Relaxed point defects in ZrNb3C4 (R-3m)

Each is one defect in a periodic cell, named by the atoms that it adds and removes. Nearby atoms may have rearranged, and its site needn't be the most stable one. Unless it was free, the lattice is the bulk crystal's, which may come from another functional.

Cu in place of one Zr atom (C36CuNb27Zr8), relaxed in r2SCAN:
72
Lattice="1.6024 0.9252 10.4826 -11.217 -0.9252 -10.4826 -17.6267 -10.1768 -20.9653" pbc="T T T"
C -24.031 -10.175 -24.93
C -22.43 -9.256 -22.367
Zr -24.078 -10.173 -20.98
Zr -20.782 -10.169 -20.982
C -20.818 -8.329 -19.584
C -17.621 -8.294 -19.531
Nb -22.43 -9.257 -18.3
Nb -19.22 -9.252 -18.301
Nb -16.033 -9.256 -18.311
Nb -17.629 -6.463 -18.272
C -19.223 -7.405 -17.016
C -16.017 -7.401 -17.009
Nb -20.831 -8.306 -15.74
Nb -17.62 -8.328 -15.725
Nb -14.416 -8.323 -15.728
Nb -16.028 -5.546 -15.713
C -19.226 -9.252 -14.45
C -16.021 -9.25 -14.444
C -17.621 -6.476 -14.444
C -14.418 -6.473 -14.447
Nb -19.244 -7.383 -13.198
Nb -12.795 -7.387 -13.195
Nb -14.413 -4.629 -13.16
Nb -16.02 -7.435 -13.136
C -17.641 -8.316 -11.938
C -14.398 -8.313 -11.944
C -16.021 -5.56 -11.879
C -12.821 -5.545 -11.884
Zr -17.604 -6.512 -10.499
Zr -14.439 -6.514 -10.498
Zr -11.213 -6.474 -10.492
Zr -12.788 -3.662 -10.499
C -12.826 -7.405 -9.098
C -14.413 -4.625 -9.092
C -11.213 -4.613 -9.101
C -8.013 -4.626 -9.095
C -9.584 -1.861 -9.049
Nb -12.822 -5.545 -7.818
Nb -9.607 -5.546 -7.827
Nb -11.213 -2.767 -7.818
Nb -8.002 -2.784 -7.79
C -11.221 -6.478 -6.54
C -12.817 -3.7 -6.529
C -9.615 -3.694 -6.534
C -6.402 -3.696 -6.538
C -8.008 -0.919 -6.527
Nb -11.199 -4.636 -5.257
Nb -8.017 -4.629 -5.248
Nb -6.407 -1.856 -5.23
Nb -9.613 -1.844 -5.243
C -9.613 -5.55 -3.968
C -11.216 -2.773 -3.967
C -8.009 -2.771 -3.961
C -4.8 -2.771 -3.953
Nb -9.606 -3.722 -2.715
Nb -6.41 -3.701 -2.673
Nb -8.04 -0.904 -2.653
Nb -4.805 -0.916 -2.678
C -9.612 -1.868 -1.455
C -8.003 -4.62 -1.399
C -6.415 -1.843 -1.396
C -3.191 -1.842 -1.399
Zr -4.804 -2.774 0
Zr -8.031 -2.738 -0.017
Cu -0.006 -0.004 0.543
C -4.803 -0.918 1.391
C -1.628 -0.94 1.44
Nb -3.212 -1.854 2.682
C -3.203 0.002 3.954
C 0.003 0.002 3.954
Nb -1.597 -0.922 5.248
Nb 0.041 0.024 7.839

Cu in place of one Nb atom (C36CuNb26Zr9), relaxed in r2SCAN:
72
Lattice="1.6024 0.9252 10.4826 -11.217 -0.9252 -10.4826 -17.6267 -10.1768 -20.9653" pbc="T T T"
C -24.04 -10.179 -24.926
C -22.433 -9.252 -22.372
Zr -24.033 -10.175 -20.992
Zr -19.229 -7.405 -20.942
C -20.831 -8.332 -19.56
C -17.621 -8.327 -19.563
Nb -22.462 -9.24 -18.314
Nb -16.009 -9.243 -18.324
Nb -17.619 -6.477 -18.293
Nb -19.257 -9.285 -18.249
C -19.231 -7.405 -17.005
C -16.022 -7.404 -17.013
Nb -20.838 -8.346 -15.727
Nb -17.631 -8.315 -15.727
Nb -14.423 -8.327 -15.742
Nb -16.009 -5.521 -15.729
C -16.026 -9.253 -14.444
C -19.232 -9.211 -14.417
C -17.631 -6.474 -14.436
C -14.426 -6.479 -14.443
Nb -16.025 -7.396 -13.162
Nb -12.805 -7.393 -13.177
Nb -14.435 -4.596 -13.202
Nb -19.231 -7.382 -13.129
C -17.626 -8.328 -11.88
C -14.428 -8.33 -11.892
C -16.031 -5.552 -11.885
C -12.82 -5.55 -11.889
Zr -14.419 -6.474 -10.509
Zr -11.214 -6.475 -10.477
Zr -12.826 -3.701 -10.481
Zr -9.618 -3.698 -10.46
C -12.83 -7.408 -9.113
C -14.426 -4.631 -9.086
C -11.222 -4.623 -9.077
C -8.01 -4.625 -9.074
C -9.612 -1.846 -9.08
Nb -12.824 -5.581 -7.832
Nb -9.62 -5.554 -7.786
Nb -11.26 -2.783 -7.766
Nb -8.009 -2.768 -7.811
C -11.223 -6.48 -6.53
C -12.83 -3.73 -6.543
C -9.618 -3.7 -6.522
C -6.414 -3.703 -6.524
C -8.013 -0.923 -6.53
Nb -11.237 -4.622 -5.245
Nb -8.024 -4.633 -5.219
Nb -9.607 -1.86 -5.244
Nb -6.376 -1.852 -5.246
C -9.611 -5.549 -3.956
C -8.013 -2.781 -3.953
C -11.183 -2.799 -3.934
C -4.838 -2.793 -3.944
Nb -6.437 -3.717 -2.65
Nb -4.789 -0.952 -2.719
Nb -8.008 -0.929 -2.68
Nb -9.599 -3.712 -2.646
C -8.013 -4.627 -1.376
C -6.414 -1.856 -1.402
C -3.206 -1.851 -1.407
C -9.616 -1.849 -1.397
Zr -4.805 -2.774 0
Zr -3.208 -0.006 0.001
Zr -0.005 -0.003 0.006
C -4.814 -0.926 1.397
C -1.606 -0.927 1.409
Nb -3.183 -1.838 2.713
C -3.236 0.006 3.94
C 0.041 0.023 3.923
Cu -1.221 -0.705 5.362
Nb -0.014 -0.008 7.792

Cu in place of one C atom (C35CuNb27Zr9), relaxed in r2SCAN:
72
Lattice="1.6024 0.9252 10.4826 -11.217 -0.9252 -10.4826 -17.6267 -10.1768 -20.9653" pbc="T T T"
C -24.033 -10.17 -24.92
C -22.434 -9.251 -22.367
C -20.842 -8.315 -19.593
C -17.623 -8.313 -19.575
Nb -19.363 -9.173 -18.377
Nb -15.882 -9.17 -18.372
Nb -22.43 -9.274 -18.271
Nb -17.625 -6.5 -18.283
C -19.228 -7.398 -17.009
C -16.017 -7.399 -17.006
Nb -20.805 -8.334 -15.733
Nb -14.442 -8.338 -15.725
Nb -15.997 -5.564 -15.74
Nb -17.62 -8.178 -15.613
C -19.232 -9.247 -14.434
C -16.013 -9.245 -14.433
C -14.414 -6.476 -14.438
C -17.622 -6.442 -14.423
Nb -12.807 -7.394 -13.184
Nb -19.242 -7.417 -13.146
Nb -16.009 -7.426 -13.134
Nb -14.402 -4.627 -13.138
C -17.623 -8.323 -11.879
C -14.421 -8.326 -11.879
C -12.819 -5.551 -11.885
C -16.02 -5.544 -11.878
Zr -17.616 -6.469 -10.496
Zr -14.422 -6.471 -10.502
Zr -11.214 -6.475 -10.481
Zr -12.824 -3.692 -10.502
C -12.801 -7.391 -9.113
C -14.422 -4.621 -9.082
C -11.213 -4.641 -9.111
C -8.003 -4.621 -9.088
C -9.601 -1.853 -9.093
Nb -11.216 -2.931 -7.894
Nb -12.837 -5.536 -7.788
Nb -9.583 -5.533 -7.797
Nb -8.032 -2.762 -7.801
C -11.215 -6.475 -6.506
C -12.816 -3.7 -6.525
C -9.611 -3.702 -6.526
C -6.405 -3.698 -6.532
C -8.006 -0.92 -6.524
Nb -11.21 -4.599 -5.25
Nb -6.408 -1.82 -5.257
Nb -8.043 -4.644 -5.247
Nb -9.482 -1.919 -5.13
C -9.618 -5.553 -3.952
C -11.214 -2.78 -3.951
C -7.98 -2.789 -3.94
C -4.83 -2.789 -3.937
Nb -9.635 -3.704 -2.663
Nb -6.405 -3.698 -2.682
Nb -8.026 -0.899 -2.652
Nb -4.798 -0.907 -2.656
C -8.008 -4.623 -1.401
C -6.402 -1.85 -1.395
C -3.208 -1.852 -1.395
C -9.609 -1.849 -1.396
Zr -8 -2.77 -0.013
Zr -4.805 -2.774 0.024
Zr -6.405 -0.003 -0.019
Zr -3.199 -0.008 -0.019
Zr 0 0 0.042
C -4.803 -0.928 1.4
C -1.609 -0.929 1.389
Nb -3.171 -1.831 2.679
C -3.203 0.003 3.957
Cu 0.003 0.002 3.96
Nb -1.727 -0.997 5.352
Nb 0.01 0.006 7.771
